Relaxed structures from a DFT study of a Ga dangling bond (backed by three N) near the interface of Si3N4 on the polar faces of GaN

They can include metastable forms and reference structures, such as a clean host or a free molecule. Learned potentials proposed many of the starting structures, and made any amorphous part.

A reaction's end (Ga75H23N146Si50), relaxed in HSE06:
294
Lattice="11.4786 0 0 -0.4415 11.4701 0 -0.2932 -0.2245 23.9293" pbc="T T T"
H 7.245 10.303 0.024
N 10.161 1.231 0.448
N 0.029 6.629 0.539
N 9.183 4.404 0.684
N 6.995 1.965 0.814
N 3.84 2.714 0.837
N 0.762 3.566 0.834
N 6.131 4.981 0.76
N 2.167 8.859 0.834
N 10.539 9.637 0.789
N 4.305 11.089 0.777
N 1.686 0.433 0.859
N 3.057 5.777 0.881
N 8.305 7.358 0.928
N 5.266 8.079 0.897
N 7.418 10.403 1.011
Ga 8.739 2.499 1.254
Ga 10.134 7.841 1.349
Ga 9.231 10.972 1.32
Ga 6.53 0.271 1.45
Ga 0.404 1.681 1.361
Ga 5.692 3.174 1.407
Ga 10.951 4.875 1.413
Ga 4.754 6.262 1.414
Ga 1.781 7.031 1.363
Ga 0.841 10.183 1.392
Ga 3.377 0.902 1.452
Ga 2.583 4.084 1.464
Ga 7.845 5.562 1.454
Ga 3.917 9.338 1.493
Ga 7 8.615 1.561
N 0.355 1.744 3.337
N 8.798 2.506 3.27
N 10.967 4.834 3.334
N 1.692 7.092 3.348
N 10.106 7.848 3.311
N 9.22 10.94 3.299
N 6.534 0.196 3.403
N 3.477 0.949 3.403
N 5.655 3.263 3.368
N 2.571 4.002 3.406
N 7.876 5.551 3.375
N 4.818 6.318 3.384
N 3.911 9.365 3.411
N 0.815 10.124 3.365
N 7.004 8.614 3.464
Ga 1.684 0.453 3.982
Ga 10.092 1.239 3.991
Ga 7.013 1.997 3.955
Ga 3.903 2.735 4.024
Ga 0.803 3.512 3.994
Ga 9.211 4.269 3.978
Ga 6.104 5.031 4.019
Ga 3.026 5.809 3.974
Ga -0.051 6.603 4.011
Ga 8.352 7.335 4.014
Ga 2.123 8.862 4.02
Ga 10.531 9.648 3.975
Ga 7.457 10.428 4.007
Ga 5.23 8.085 4.057
Ga 4.345 11.158 4.055
N 7.009 1.989 5.929
N 0.811 3.514 5.95
N 9.215 4.276 5.929
N 3.025 5.81 5.94
N 10.529 9.649 5.935
N 1.69 0.46 5.956
N 10.094 1.226 5.954
N 3.906 2.743 5.974
N 6.117 5.034 5.96
N -0.063 6.585 5.955
N 8.343 7.344 5.954
N 5.229 8.097 5.99
N 2.133 8.876 5.967
N 7.455 10.415 5.959
N 4.345 11.16 5.998
Ga 6.561 0.211 6.597
Ga 3.449 0.967 6.617
Ga 0.382 1.734 6.616
Ga 8.764 2.495 6.583
Ga 5.676 3.245 6.59
Ga 2.583 4.028 6.588
Ga 10.978 4.793 6.581
Ga 7.885 5.553 6.562
Ga 4.786 6.302 6.597
Ga 1.715 7.086 6.588
Ga 10.104 7.877 6.593
Ga 7.006 8.626 6.575
Ga 3.897 9.372 6.611
Ga 0.812 10.152 6.613
Ga 9.217 10.913 6.607
N 8.761 2.499 8.537
N 5.671 3.238 8.542
N 2.589 4.027 8.543
N 10.989 4.799 8.53
N 7.882 5.565 8.5
N 4.793 6.292 8.544
N 1.72 7.09 8.531
N 10.108 7.9 8.539
N 7 8.629 8.52
N 6.55 0.197 8.56
N 3.45 0.968 8.573
N 0.393 1.735 8.59
N 3.896 9.358 8.551
N 0.82 10.149 8.583
N 9.216 10.912 8.568
Ga 9.208 4.302 9.127
Ga -0.052 6.604 9.133
Ga 8.336 7.354 9.118
Ga 5.238 8.084 9.141
Ga 10.091 1.231 9.187
Ga 6.995 1.98 9.188
Ga 3.9 2.754 9.21
Ga 0.841 3.535 9.208
Ga 6.131 5.018 9.157
Ga 3.019 5.805 9.196
Ga 2.137 8.861 9.217
Ga 7.443 10.399 9.185
Ga 4.322 11.143 9.176
Ga 1.71 0.443 9.27
Ga 10.548 9.671 9.266
N 8.345 7.373 11.034
N 10.078 1.249 11.137
N 9.204 4.338 11.054
N 6.146 4.983 11.108
N 3.015 5.813 11.142
N -0.055 6.639 11.054
N 5.252 8.048 11.079
N 4.281 11.092 11.113
N 6.997 1.962 11.157
N 3.898 2.761 11.166
N 0.846 3.573 11.186
N 2.152 8.834 11.177
N 7.429 10.396 11.158
N 1.716 0.434 11.253
N 10.555 9.724 11.276
Ga 10.964 4.877 11.646
Ga 6.477 0.16 11.723
Ga 8.777 2.563 11.705
Ga 7.876 5.621 11.718
Ga 4.806 6.252 11.708
Ga 10.092 7.892 11.724
Ga 7.003 8.585 11.707
Ga 0.379 1.773 11.776
Ga 5.668 3.217 11.774
Ga 1.678 7.054 11.818
Ga 3.936 9.28 11.753
Ga 9.138 10.994 11.829
Ga 3.491 0.966 11.855
Ga 2.612 4.065 11.916
Ga 0.931 10.105 11.992
H 0.295 1.769 13.33
H 0.046 0.129 13.382
H 3.732 1.117 13.441
H 10.879 10.875 13.437
N 6.087 0.017 13.555
N 8.936 2.944 13.558
N 10.8 5.191 13.585
N 8.094 5.772 13.634
N 5.019 6.087 13.604
N 10 7.816 13.626
N 6.985 8.268 13.596
N 1.403 7.119 13.742
N 4.063 8.663 13.746
N 2.942 4.275 13.8
N 5.565 3.127 13.869
N 8.986 0.002 13.959
H -0.012 4.53 14.01
N 1.578 9.793 13.984
H 6.535 3.375 14.094
Si 9.158 4.566 14.082
H 4.265 9.597 14.132
Si 8.406 7.413 14.152
Si 5.499 7.595 14.197
Si -0.217 6.83 14.266
Si 4.545 4.639 14.36
H 0.453 2.673 14.469
Si 2.389 8.323 14.492
H 9.261 10.964 14.514
Si 5.583 1.339 14.59
Si 6.932 11.188 14.634
Si 8.819 1.715 14.729
N 0.554 3.402 15.178
N 7.234 1.382 15.3
Si 2.174 3.91 15.277
Si 0.897 10.572 15.279
N 1.504 0.788 15.513
N 9.208 4.317 15.748
N 10.671 10.616 15.728
N 3.36 2.731 15.845
N 4.643 0.456 15.91
N 10.099 1.825 15.913
N 5.698 7.636 15.908
N 8.472 7.86 15.859
N 6.573 10.169 15.93
N -0.393 6.781 16.017
N 4.693 4.82 16.091
Si 10.614 3.45 16.182
N 2.811 8.028 16.181
Si -0.111 0.783 16.302
Si 3.007 1.17 16.281
H 9.046 5.103 16.362
N 1.947 5.252 16.411
Si 7.037 8.585 16.439
Si 9.807 7.582 16.904
Si 4.383 7.917 16.906
N 1.302 10.025 16.921
Si 5.263 10.859 16.925
Si 4.523 3.328 16.985
H 6.401 2.038 17.065
Si 3.442 5.387 17.21
Si 0.488 5.743 17.159
Si -0.348 10.188 17.337
N 4.25 9.564 17.534
N 11.062 4.207 17.622
Si 2.52 9.149 17.611
N 5.677 2.342 17.72
H 6.811 6.045 17.845
N 2.58 1.353 17.927
N -0.139 0.31 18.028
N 10.312 8.9 17.96
N 9.4 6.428 18.094
N 4.068 6.688 18.107
N 6.841 0.113 18.178
N 3.494 3.995 18.206
N 7.085 8.764 18.154
H 2.04 0.612 18.343
N 0.603 6.737 18.593
H 8.729 2.139 18.71
Si 7.93 5.987 18.8
Si 2.671 2.722 18.943
Si 7.366 10.356 18.881
N 9.649 2.203 19.132
Si 10.061 3.884 19.058
Si 5.897 1.27 19.154
N 8.355 4.422 19.343
N 2.112 8.835 19.344
Si 10.363 0.679 19.435
Si 10.567 6.508 19.38
N 8.975 10.666 19.508
Si 6.502 8.119 19.719
Si 10.104 9.288 19.654
Si 4.277 6.27 19.828
Si 1.603 7.255 19.942
N 4.977 -0.076 19.956
N 1.301 3.023 19.973
N 3.818 2.282 20.119
N 10.93 4.973 20.082
N 5.427 4.895 20.18
N 2.565 5.852 20.274
N 7.496 6.853 20.25
N 9.895 7.764 20.329
N 4.896 7.918 20.273
N 6.638 9.747 20.318
N 6.397 2.473 20.363
Si 7.109 4.04 20.439
N 2.139 0.311 20.508
Si 1.125 4.651 20.615
N -0.026 9.881 20.598
Si 1.72 10.054 20.582
Si 3.773 0.723 20.802
Si 4.896 3.355 20.757
Si 4.783 9.733 20.803
N 10.992 0.927 21.148
Si 1.132 1.593 21.057
H -0.38 10.697 21.112
Si 8.688 7.362 21.474
H 0.153 8.214 21.503
N 0.696 7.353 21.552
N 3.142 9.881 21.673
Si 7.262 10.085 21.916
N 8.372 0.271 22.157
N 7.363 4.295 22.175
N 0.772 4.823 22.324
N 8.196 8.733 22.324
N 4.517 3.625 22.414
N 9.542 6.017 22.364
N 5.532 10.142 22.402
H 7.569 0.813 22.493
N 4.074 0.932 22.476
Si 9.808 1.251 22.511
N 1.676 2.296 22.54
N 10.121 3.025 22.527
H 5.488 6.111 22.561
Si -0.171 6.227 22.643
Si 8.968 4.388 22.839
Si 5.785 4.714 22.938
Si 3.427 2.4 23.045
Si 0.378 3.346 23.043
Si 4.055 10.823 22.957
H 1.93 8.637 23.744
H 10.176 9.397 23.7
H 7.961 7.295 23.849
H 5.013 7.91 23.809

A reaction's end (Ga75H23N146Si50), relaxed in HSE06:
294
Lattice="11.4786 0 0 -0.4415 11.4701 0 -0.2932 -0.2245 23.9293" pbc="T T T"
H 7.245 10.302 0.024
N 10.161 1.231 0.448
N 0.029 6.629 0.539
N 9.182 4.403 0.684
N 6.994 1.965 0.815
N 3.839 2.714 0.837
N 0.762 3.565 0.834
N 6.131 4.98 0.76
N 2.167 8.858 0.834
N 10.538 9.636 0.789
N 4.304 11.088 0.777
N 1.686 0.432 0.859
N 3.056 5.777 0.881
N 8.305 7.357 0.928
N 5.266 8.079 0.897
N 7.418 10.402 1.011
Ga 8.739 2.499 1.254
Ga 10.134 7.84 1.349
Ga 9.231 10.971 1.32
Ga 6.53 0.271 1.45
Ga 0.404 1.681 1.361
Ga 5.692 3.173 1.407
Ga 10.951 4.875 1.413
Ga 4.754 6.262 1.414
Ga 1.781 7.03 1.362
Ga 0.841 10.182 1.392
Ga 3.376 0.901 1.452
Ga 2.583 4.083 1.464
Ga 7.845 5.562 1.454
Ga 3.917 9.338 1.493
Ga 6.999 8.615 1.561
N 0.355 1.743 3.337
N 8.798 2.506 3.27
N 10.967 4.833 3.334
N 1.692 7.091 3.348
N 10.106 7.847 3.311
N 9.22 10.939 3.299
N 6.534 0.196 3.402
N 3.477 0.948 3.403
N 5.655 3.262 3.368
N 2.571 4.001 3.406
N 7.875 5.55 3.375
N 4.818 6.318 3.384
N 3.911 9.365 3.411
N 0.815 10.123 3.365
N 7.004 8.614 3.464
Ga 1.684 0.453 3.982
Ga 10.092 1.238 3.991
Ga 7.013 1.997 3.955
Ga 3.903 2.734 4.024
Ga 0.803 3.511 3.994
Ga 9.211 4.269 3.978
Ga 6.104 5.03 4.018
Ga 3.026 5.808 3.974
Ga -0.051 6.603 4.011
Ga 8.351 7.334 4.014
Ga 2.123 8.862 4.02
Ga 10.531 9.647 3.975
Ga 7.457 10.428 4.007
Ga 5.23 8.084 4.057
Ga 4.345 11.158 4.055
N 7.01 1.988 5.929
N 0.811 3.514 5.95
N 9.215 4.276 5.929
N 3.025 5.809 5.94
N 10.529 9.648 5.935
N 1.69 0.459 5.956
N 10.094 1.225 5.954
N 3.906 2.743 5.974
N 6.117 5.033 5.96
N -0.063 6.585 5.955
N 8.343 7.343 5.954
N 5.229 8.097 5.99
N 2.133 8.876 5.967
N 7.455 10.415 5.959
N 4.345 11.16 5.998
Ga 6.561 0.21 6.597
Ga 3.449 0.966 6.617
Ga 0.382 1.734 6.616
Ga 8.764 2.494 6.583
Ga 5.676 3.244 6.59
Ga 2.583 4.028 6.588
Ga 10.978 4.793 6.581
Ga 7.885 5.553 6.562
Ga 4.786 6.301 6.597
Ga 1.715 7.086 6.588
Ga 10.103 7.876 6.593
Ga 7.006 8.625 6.575
Ga 3.897 9.372 6.611
Ga 0.812 10.152 6.613
Ga 9.217 10.913 6.607
N 8.762 2.498 8.537
N 5.671 3.238 8.542
N 2.589 4.026 8.543
N 10.989 4.798 8.53
N 7.882 5.564 8.5
N 4.794 6.291 8.544
N 1.72 7.09 8.531
N 10.108 7.899 8.539
N 7 8.628 8.519
N 6.55 0.196 8.559
N 3.45 0.968 8.573
N 0.393 1.735 8.59
N 3.896 9.358 8.55
N 0.821 10.148 8.583
N 9.216 10.912 8.568
Ga 9.208 4.301 9.127
Ga -0.052 6.604 9.133
Ga 8.336 7.353 9.118
Ga 5.238 8.084 9.141
Ga 10.091 1.231 9.187
Ga 6.996 1.98 9.188
Ga 3.9 2.754 9.21
Ga 0.841 3.534 9.208
Ga 6.131 5.018 9.156
Ga 3.019 5.805 9.196
Ga 2.137 8.86 9.217
Ga 7.444 10.398 9.185
Ga 4.322 11.142 9.176
Ga 1.71 0.443 9.27
Ga 10.548 9.67 9.266
N 8.345 7.373 11.034
N 10.078 1.248 11.137
N 9.204 4.337 11.053
N 6.146 4.983 11.108
N 3.015 5.812 11.142
N -0.055 6.639 11.054
N 5.252 8.048 11.079
N 4.281 11.092 11.113
N 6.997 1.961 11.157
N 3.898 2.761 11.166
N 0.846 3.572 11.186
N 2.152 8.833 11.177
N 7.429 10.396 11.158
N 1.716 0.434 11.254
N 10.555 9.723 11.276
Ga 10.964 4.876 11.647
Ga 6.477 0.159 11.723
Ga 8.777 2.563 11.705
Ga 7.876 5.62 11.718
Ga 4.806 6.252 11.708
Ga 10.092 7.892 11.724
Ga 7.003 8.584 11.707
Ga 0.38 1.773 11.777
Ga 5.669 3.217 11.774
Ga 1.678 7.054 11.818
Ga 3.936 9.279 11.753
Ga 9.139 10.994 11.829
Ga 3.491 0.966 11.856
Ga 2.613 4.065 11.915
Ga 0.932 10.104 11.992
H 0.299 1.769 13.331
H 0.043 0.129 13.384
H 3.736 1.119 13.443
H 10.879 10.874 13.434
N 6.087 0.015 13.555
N 8.935 2.944 13.558
N 10.799 5.19 13.585
N 8.093 5.772 13.633
N 5.019 6.086 13.604
N 10 7.815 13.625
N 6.985 8.268 13.596
N 1.402 7.119 13.742
N 4.062 8.663 13.746
N 2.941 4.275 13.8
N 5.564 3.126 13.869
N 8.986 0.002 13.959
H -0.013 4.53 14.01
N 1.577 9.793 13.983
H 6.533 3.374 14.095
Si 9.157 4.565 14.082
H 4.265 9.596 14.132
Si 8.405 7.413 14.152
Si 5.499 7.594 14.197
Si -0.218 6.83 14.266
Si 4.545 4.638 14.359
H 0.452 2.673 14.47
Si 2.388 8.322 14.491
H 9.262 10.964 14.515
Si 5.581 1.337 14.588
Si 6.932 11.188 14.634
Si 8.818 1.715 14.729
N 0.553 3.402 15.179
N 7.232 1.382 15.299
Si 2.174 3.91 15.277
Si 0.896 10.572 15.279
N 1.503 0.787 15.512
N 9.207 4.316 15.748
N 10.67 10.616 15.728
N 3.359 2.73 15.845
N 4.642 0.455 15.909
N 10.098 1.825 15.913
N 5.698 7.636 15.908
N 8.472 7.86 15.859
N 6.573 10.169 15.93
N -0.393 6.781 16.017
N 4.693 4.819 16.091
Si 10.612 3.45 16.182
N 2.81 8.028 16.181
Si -0.112 0.783 16.301
Si 3.006 1.169 16.28
H 9.044 5.102 16.361
N 1.947 5.251 16.411
Si 7.036 8.585 16.439
Si 9.807 7.582 16.905
Si 4.383 7.916 16.906
N 1.301 10.025 16.921
Si 5.262 10.859 16.924
Si 4.523 3.328 16.984
H 6.401 2.038 17.064
Si 3.441 5.387 17.21
Si 0.488 5.743 17.159
Si -0.349 10.188 17.338
N 4.25 9.563 17.534
N 11.061 4.207 17.622
Si 2.52 9.148 17.611
N 5.677 2.342 17.72
H 6.81 6.045 17.845
N 2.579 1.353 17.926
N -0.139 0.31 18.028
N 10.312 8.9 17.96
N 9.399 6.428 18.094
N 4.068 6.688 18.107
N 6.84 0.113 18.177
N 3.493 3.994 18.206
N 7.085 8.763 18.154
H 2.039 0.611 18.343
N 0.603 6.737 18.593
H 8.726 2.139 18.715
Si 7.929 5.987 18.8
Si 2.67 2.721 18.942
Si 7.365 10.355 18.881
N 9.648 2.203 19.132
Si 10.06 3.884 19.058
Si 5.896 1.27 19.153
N 8.355 4.422 19.343
N 2.112 8.834 19.343
Si 10.362 0.679 19.435
Si 10.566 6.508 19.38
N 8.974 10.666 19.507
Si 6.501 8.118 19.718
Si 10.104 9.288 19.654
Si 4.277 6.269 19.827
Si 1.603 7.255 19.942
N 4.976 -0.077 19.955
N 1.301 3.023 19.973
N 3.818 2.281 20.119
N 10.93 4.973 20.082
N 5.426 4.895 20.18
N 2.565 5.852 20.274
N 7.496 6.853 20.25
N 9.894 7.764 20.329
N 4.895 7.918 20.273
N 6.638 9.746 20.318
N 6.397 2.473 20.363
Si 7.108 4.04 20.439
N 2.139 0.31 20.508
Si 1.125 4.651 20.615
N -0.027 9.881 20.598
Si 1.719 10.054 20.582
Si 3.772 0.722 20.802
Si 4.895 3.355 20.757
Si 4.782 9.732 20.803
N 10.992 0.926 21.148
Si 1.132 1.593 21.057
H -0.381 10.696 21.112
Si 8.687 7.362 21.474
H 0.152 8.214 21.503
N 0.696 7.353 21.552
N 3.141 9.881 21.673
Si 7.262 10.084 21.916
N 8.371 0.271 22.157
N 7.362 4.294 22.175
N 0.772 4.822 22.324
N 8.195 8.733 22.324
N 4.516 3.625 22.413
N 9.541 6.017 22.365
N 5.531 10.142 22.402
H 7.569 0.812 22.493
N 4.073 0.932 22.476
Si 9.807 1.25 22.511
N 1.676 2.296 22.54
N 10.12 3.025 22.527
H 5.487 6.111 22.561
Si -0.171 6.227 22.643
Si 8.968 4.388 22.839
Si 5.785 4.714 22.938
Si 3.427 2.399 23.045
Si 0.378 3.346 23.043
Si 4.054 10.823 22.957
H 1.93 8.636 23.744
H 10.176 9.396 23.7
H 7.961 7.294 23.848
H 5.013 7.909 23.809
